Relaxed surfaces of GaGe2Ru3 (Cmmm)

Miller indices refer to the conventional cell with roughly a = 4.2 Å, b = 12.7 Å, c = 3.0 Å. A slab's termination, or an adsorbate's site, needn't be the most stable one. Unless it was free, the lattice is the bulk crystal's, which may come from another functional.

A (010) slab (2 Ga, 4 Ge and 6 Ru atoms), relaxed in RPBE with the first 4 atoms held:
12
Lattice="3.046 0 0 0 4.3105 0 0 0 25.231" pbc="T T F"
Ga 0 0 11.553
Ru 1.523 2.155 11.553
Ge 0 2.155 13.678
Ru 1.523 0 13.752
Ge 0 0 7.158
Ru 1.523 2.155 7.368
Ru 1.523 0 9.394
Ge 0 2.155 9.422
Ru 1.523 2.155 15.763
Ge 0 0 15.906
Ru 1.523 0 17.901
Ga 0 2.155 18.178

A (010) slab with CO added as an adsorbate (1 C, 4 Ga, 8 Ge, 1 O and 12 Ru atoms), relaxed in RPBE with the first 16 atoms held:
26
Lattice="3.046 4.3105 0 -3.046 4.3105 0 0 0 25.231" pbc="T T F"
Ge 0 0 5.908
Ge 0 4.31 5.908
Ru -1.523 2.155 6.118
Ru 1.523 2.155 6.118
Ru -1.523 4.31 8.144
Ru 1.523 4.31 8.144
Ge 0 2.155 8.172
Ge 0 6.466 8.172
Ga 0 0 10.303
Ru -1.523 2.155 10.303
Ru 1.523 2.155 10.303
Ga 0 4.31 10.303
Ge 0 2.155 12.428
Ge 0 6.466 12.428
Ru -1.523 4.31 12.502
Ru 1.523 4.31 12.502
Ru 1.525 2.214 14.546
Ru 1.525 6.408 14.546
Ge 0.005 4.311 14.649
Ge 3.043 4.311 14.651
Ru -1.521 4.312 16.603
Ga 0.002 2.156 16.9
Ru 1.525 4.312 16.908
Ga 0.002 6.467 16.9
C 1.524 4.311 18.792
O 1.523 4.311 19.956

A (010) slab with CO added as an adsorbate (1 C, 4 Ga, 8 Ge, 1 O and 12 Ru atoms), relaxed in RPBE with the first 16 atoms held:
26
Lattice="3.046 4.3105 0 -3.046 4.3105 0 0 0 25.231" pbc="T T F"
Ga 0 2.155 5.803
Ga 0 6.466 5.803
Ru -1.523 4.31 6.08
Ru 1.523 4.31 6.08
Ge 0 0 8.075
Ge 0 4.31 8.075
Ru -1.523 2.155 8.218
Ru 1.523 2.155 8.218
Ru -1.523 4.31 10.229
Ru 1.523 4.31 10.229
Ge 0 2.155 10.303
Ge 0 6.466 10.303
Ga 0 0 12.428
Ru -1.523 2.155 12.428
Ru 1.523 2.155 12.428
Ga 0 4.31 12.428
Ge -0.016 2.156 14.547
Ge 0.017 6.467 14.547
Ru 1.523 4.201 14.646
Ru -1.523 4.421 14.646
Ru -1.523 2.157 16.567
Ge 0.001 0.002 16.808
Ge 0.001 4.312 16.808
Ru 1.523 2.156 16.956
C 1.523 2.156 18.833
O 1.522 2.154 19.996
